Relaxed crystal structures

Fe5SiSb2 (I4/mcm), relaxed in r2SCAN:
{"group": "I4/mcm", "cell": {"a": 9.662, "c": 4.84}, "sites": [["Fe", "16k", 0.0676, 0.2072, 0], ["Fe", "4b", 0, 0.5, 0.25], ["Si", "4a", 0, 0, 0.25], ["Sb", "8h", 0.1664, 0.6664, 0]]}

Fe3Co2Ge3 (Cmcm), relaxed in r2SCAN:
{"group": "Cmcm", "cell": {"a": 11.706, "b": 6.956, "c": 4.874}, "sites": [["Fe", "4c", 0, 0.2367, 0.25], ["Fe", "8g", 0.1024, 0.8934, 0.25], ["Co", "8e", 0.3304, 0, 0], ["Ge", "4c", 0, 0.5911, 0.25], ["Ge", "8g", 0.2025, 0.2041, 0.25]]}

BaFe2Co (Cmcm), relaxed in r2SCAN:
{"group": "Cmcm", "cell": {"a": 7.332, "b": 12.479, "c": 4.08}, "sites": [["Ba", "4c", 0, 0.671, 0.25], ["Co", "4c", 0, 0.1036, 0.25], ["Fe", "8g", 0.1621, 0.9425, 0.25]]}

NaFe2Ni (Cmcm), relaxed in r2SCAN:
{"group": "Cmcm", "cell": {"a": 5.04, "b": 13.615, "c": 3.837}, "sites": [["Na", "4c", 0, 0.7185, 0.25], ["Ni", "4c", 0, 0.0977, 0.25], ["Fe", "8g", 0.2569, 0.9446, 0.25]]}

KFe2Ni (Cmcm), relaxed in r2SCAN:
{"group": "Cmcm", "cell": {"a": 7.338, "b": 13.326, "c": 3.989}, "sites": [["K", "4c", 0, 0.6791, 0.25], ["Ni", "4c", 0, 0.103, 0.25], ["Fe", "8g", 0.157, 0.9437, 0.25]]}

LaFe3 (Cmcm), relaxed in r2SCAN:
{"group": "Cmcm", "cell": {"a": 5.317, "b": 13.155, "c": 4.141}, "sites": [["La", "4c", 0, 0.2037, 0.25], ["Fe", "4c", 0, 0.5932, 0.25], ["Fe", "8g", 0.2402, 0.9471, 0.25]]}

AcFe3 (P21/m), relaxed in r2SCAN:
{"group": "P2_1/m", "cell": {"a": 5.283, "b": 3.946, "c": 7.568, "beta": 102.67}, "sites": [["Ac", "2e", 0.2179, 0.25, 0.3871], ["Fe", "2e", 0.1293, 0.25, 0.9477], ["Fe", "2e", 0.6013, 0.25, 0.8915], ["Fe", "2e", 0.6712, 0.25, 0.203]]}

KBaFe3Co3 (Amm2), relaxed in r2SCAN:
{"group": "Amm2", "cell": {"a": 3.988, "b": 7.099, "c": 13.1}, "sites": [["K", "2a", 0, 0, 0], ["Ba", "2b", 0.5, 0, 0.3471], ["Fe", "2b", 0.5, 0, 0.7759], ["Fe", "4e", 0.5, 0.1705, 0.6221], ["Co", "2a", 0, 0, 0.576], ["Co", "4d", 0, 0.1717, 0.7265]]}

KLaFe4Co2 (Amm2), relaxed in r2SCAN:
{"group": "Amm2", "cell": {"a": 3.998, "b": 5.314, "c": 14.096}, "sites": [["K", "2a", 0, 0, 0], ["La", "2b", 0.5, 0, 0.4046], ["Fe", "2b", 0.5, 0, 0.7922], ["Co", "4e", 0.5, 0.2685, 0.663], ["Fe", "2a", 0, 0, 0.6257], ["Fe", "4d", 0, 0.2605, 0.7616]]}
